Relaxed point defects in BaTiO3 (P4mm)

Each is one defect in a periodic cell, named by the atoms that it adds and removes. Nearby atoms may have rearranged, and its site needn't be the most stable one. Unless it was free, the lattice is the bulk crystal's, which may come from another functional.

Ga in place of one Ti atom (Ba12GaO36Ti11, charge -1), loosely relaxed in r2SCAN:
60
Lattice="-3.9724 -7.9447 -4.1127 3.9724 -7.9447 4.1127 -7.9447 3.9724 4.1127" pbc="T T T"
Ti -5.93 -5.954 -2.151
O -1.987 -11.921 -2.001
O -3.972 -9.941 -2.004
O -1.989 -7.974 -2.016
O -5.961 -7.947 -1.998
O -7.943 -5.96 -2.006
O -4.001 -5.958 -2.014
O -1.982 -3.941 -2.013
Ba -3.976 -7.951 -0.024
Ba -7.968 -3.963 -0.02
Ba -3.966 -3.976 -0.031
O -1.995 -13.904 0.11
O -5.957 -9.93 0.136
O -1.975 -9.932 0.11
O -9.933 -5.969 0.112
O -1.987 -5.961 0.093
O -5.958 -5.95 0.11
O -5.948 -1.988 0.105
O -1.984 -1.985 0.124
Ti -1.996 -5.962 1.947
Ti -5.964 -9.93 2.045
Ti -1.994 -9.934 1.959
Ti -5.968 -5.959 1.958
Ti -9.939 -5.93 1.964
Ga -9.935 -1.986 1.991
Ti -5.998 -1.987 1.958
Ti -2.004 -1.984 1.976
O -5.952 -11.931 2.098
O -1.987 -11.906 2.112
O -7.955 -9.932 2.094
O -3.951 -9.927 2.093
O 0.004 -9.923 2.101
O -5.951 -7.926 2.099
O -1.983 -7.939 2.108
O 1.987 -7.936 2.111
O -7.93 -5.964 2.105
O -3.963 -5.96 2.102
O -0.006 -5.96 2.101
O -5.947 -3.971 2.108
O -1.985 -3.979 2.112
O -7.919 -1.99 2.092
O -3.965 -1.991 2.11
O -5.95 -0.001 2.108
Ba -7.935 -11.903 4.094
O -5.961 -9.931 4.108
Ba -7.935 -7.963 4.092
Ba -3.992 -7.962 4.093
Ba 0 -7.95 4.088
Ba -7.953 -3.968 4.079
Ba -3.971 -3.965 4.092
Ba -0.005 -3.965 4.094
Ba -7.956 -0.004 4.08
Ba -3.973 -0.007 4.093
O -1.984 -5.966 4.219
O -5.956 -5.948 4.221
O -5.966 -1.986 4.222
Ti -5.962 -5.987 6.073
Ti -1.981 -5.96 6.071
Ti -5.963 -1.984 6.074
O -3.961 -5.953 6.218

Ga in place of one Ti atom (Ba12GaO36Ti11, charge +1), loosely relaxed in r2SCAN:
60
Lattice="-3.9724 -7.9447 -4.1127 3.9724 -7.9447 4.1127 -7.9447 3.9724 4.1127" pbc="T T T"
O -3.606 -5.954 -2.427
Ti -6.133 -5.955 -2.186
O -1.979 -11.916 -2.013
O -3.96 -9.917 -2.023
O -5.91 -7.892 -2.008
O -7.942 -5.937 -2.031
O -1.888 -8.012 -1.907
O -1.89 -3.912 -1.899
Ga -1.75 -5.965 -1.762
O -5.951 -9.923 0.032
Ba -3.952 -7.957 -0.03
Ba -7.968 -3.966 0.01
Ba -3.964 -3.962 -0.022
O -2.014 -13.89 0.09
O -5.89 -5.97 0.06
O -1.984 -5.97 0.119
O -9.917 -5.929 0.091
O -5.947 -1.993 0.109
O -1.995 -1.971 0.114
O -2.018 -9.944 0.166
Ti -6.007 -9.934 1.822
Ti -5.959 -5.961 1.933
Ti -1.991 -1.99 1.946
Ti -2.02 -9.936 1.999
Ti -1.989 -5.969 2.033
Ti -9.941 -5.907 1.951
Ti -5.935 -1.99 1.961
O -1.943 -11.961 2.132
O -5.951 -11.88 2.122
O -7.925 -9.93 2.071
O 0.002 -9.945 2.109
O -5.937 -7.997 2.118
O -1.993 -7.957 2.128
O 1.989 -7.927 2.102
O -7.887 -5.98 2.062
O -3.954 -5.982 2.097
O -0.017 -5.96 2.098
O -5.92 -3.991 2.09
O -1.989 -3.965 2.098
O -7.854 -1.99 2.102
O -3.954 -1.966 2.098
O -5.936 0.032 2.094
O -4.008 -9.952 2.169
Ba -8.002 -7.883 4.045
Ba -4.013 -7.957 4.112
Ba -0.016 -7.955 4.065
Ba 3.915 -7.989 4.054
Ba -7.89 -4.023 4.141
Ba -4.008 -3.99 4.078
Ba -0.008 -3.963 4.053
Ba -3.998 0.017 4.089
O -5.949 -5.987 4.228
O -2.001 -5.95 4.192
O -5.952 -1.983 4.214
Ba -7.892 0.029 4.15
O -6.474 -9.923 4.672
Ti -6.002 -6.027 6.086
Ti -2.078 -5.962 6.064
Ti -5.961 -1.997 6.07
O -3.938 -5.938 6.199
